Relaxed surfaces of LiSb2Te4 (R-3m)

Miller indices refer to the conventional cell with roughly a = 4.2 Å, c = 41.9 Å. A slab's termination, or an adsorbate's site, needn't be the most stable one. Unless it was free, the lattice is the bulk crystal's, which may come from another functional.

A (0001) slab (1 Li, 2 Sb and 4 Te atoms), relaxed in RPBE:
7
Lattice="4.1895 0 0 -2.0947 3.6282 0 0 0 25.0837" pbc="T T F"
Te 0 0 7.021
Sb 0 2.419 8.816
Te 2.095 1.209 10.781
Li 0 0 12.542
Te 0 2.419 14.302
Sb 2.095 1.209 16.268
Te 0 0 18.063

A (0001) slab with O added as an adsorbate (3 Li, 1 O, 6 Sb and 12 Te atoms), relaxed in RPBE with the first 15 atoms held:
22
Lattice="0 7.2564 0 -6.2842 3.6282 0 0 0 25.0837" pbc="T T F"
Te 0 0 5.771
Te -2.095 3.628 5.771
Te -4.189 7.256 5.771
Sb -4.189 2.419 7.566
Sb 0 2.419 7.566
Sb -2.095 6.047 7.566
Te -2.095 1.209 9.531
Te -4.189 4.838 9.531
Te 0 4.838 9.531
Li 0 0 11.292
Li -2.095 3.628 11.292
Li -4.189 7.256 11.292
Te -4.189 2.419 13.052
Te 0 2.419 13.052
Te -2.095 6.047 13.052
Sb -2.065 1.282 14.926
Sb -0.029 4.911 14.926
Sb -4.189 4.783 15.276
Te -1.969 3.546 16.824
Te -0.126 7.174 16.824
O -4.189 6.017 16.976
Te -4.189 7.987 17.069

A (0001) slab with O added as an adsorbate (3 Li, 1 O, 6 Sb and 12 Te atoms), relaxed in RPBE with the first 15 atoms held:
22
Lattice="0 7.2564 0 -6.2842 3.6282 0 0 0 25.0837" pbc="T T F"
Te 0 0 5.771
Te -2.095 3.628 5.771
Te -4.189 7.256 5.771
Sb -4.189 2.419 7.566
Sb 0 2.419 7.566
Sb -2.095 6.047 7.566
Te -2.095 1.209 9.531
Te -4.189 4.838 9.531
Te 0 4.838 9.531
Li 0 0 11.292
Li -2.095 3.628 11.292
Li -4.189 7.256 11.292
Te -4.189 2.419 13.052
Te 0 2.419 13.052
Te -2.095 6.047 13.052
Sb -2.2 1.384 14.935
Sb -4.192 5.03 14.918
Sb -0.03 4.906 15.181
Te -4.184 7.299 16.814
Te -2.293 3.683 16.905
Te -6.049 3.627 17.038
O -4.272 3.33 17.849

A (0001) slab with O added as an adsorbate (3 Li, 1 O, 6 Sb and 12 Te atoms), relaxed in RPBE with the first 15 atoms held:
22
Lattice="0 7.2564 0 -6.2842 3.6282 0 0 0 25.0837" pbc="T T F"
Te 0 0 5.771
Te -2.095 3.628 5.771
Te -4.189 7.256 5.771
Sb -4.189 2.419 7.566
Sb 0 2.419 7.566
Sb -2.095 6.047 7.566
Te -2.095 1.209 9.531
Te -4.189 4.838 9.531
Te 0 4.838 9.531
Li 0 0 11.292
Li -2.095 3.628 11.292
Li -4.189 7.256 11.292
Te -4.189 2.419 13.052
Te 0 2.419 13.052
Te -2.095 6.047 13.052
Sb -2.281 1.317 14.859
Sb -0.118 4.819 15.113
Sb -4.233 4.949 15.113
Te -2.15 3.634 16.843
Te -4.222 7.302 16.843
Te -6.109 3.527 17.099
O -4.684 2.704 18.028

A (0001) slab (3 Li, 6 Sb and 12 Te atoms), relaxed in RPBE with the first 15 atoms held:
21
Lattice="0 7.2564 0 -6.2842 3.6282 0 0 0 25.0837" pbc="T T F"
Te 0 0 5.771
Te -2.095 3.628 5.771
Te -4.189 7.256 5.771
Sb -4.189 2.419 7.566
Sb 0 2.419 7.566
Sb -2.095 6.047 7.566
Te -2.095 1.209 9.531
Te -4.189 4.838 9.531
Te 0 4.838 9.531
Li 0 0 11.292
Li -2.095 3.628 11.292
Li -4.189 7.256 11.292
Te -4.189 2.419 13.052
Te 0 2.419 13.052
Te -2.095 6.047 13.052
Sb -2.094 1.225 15.015
Sb -4.189 4.849 15.009
Sb 0 4.853 15.015
Te -2.088 3.628 16.808
Te -4.189 7.272 16.806
Te -0.007 7.256 16.808
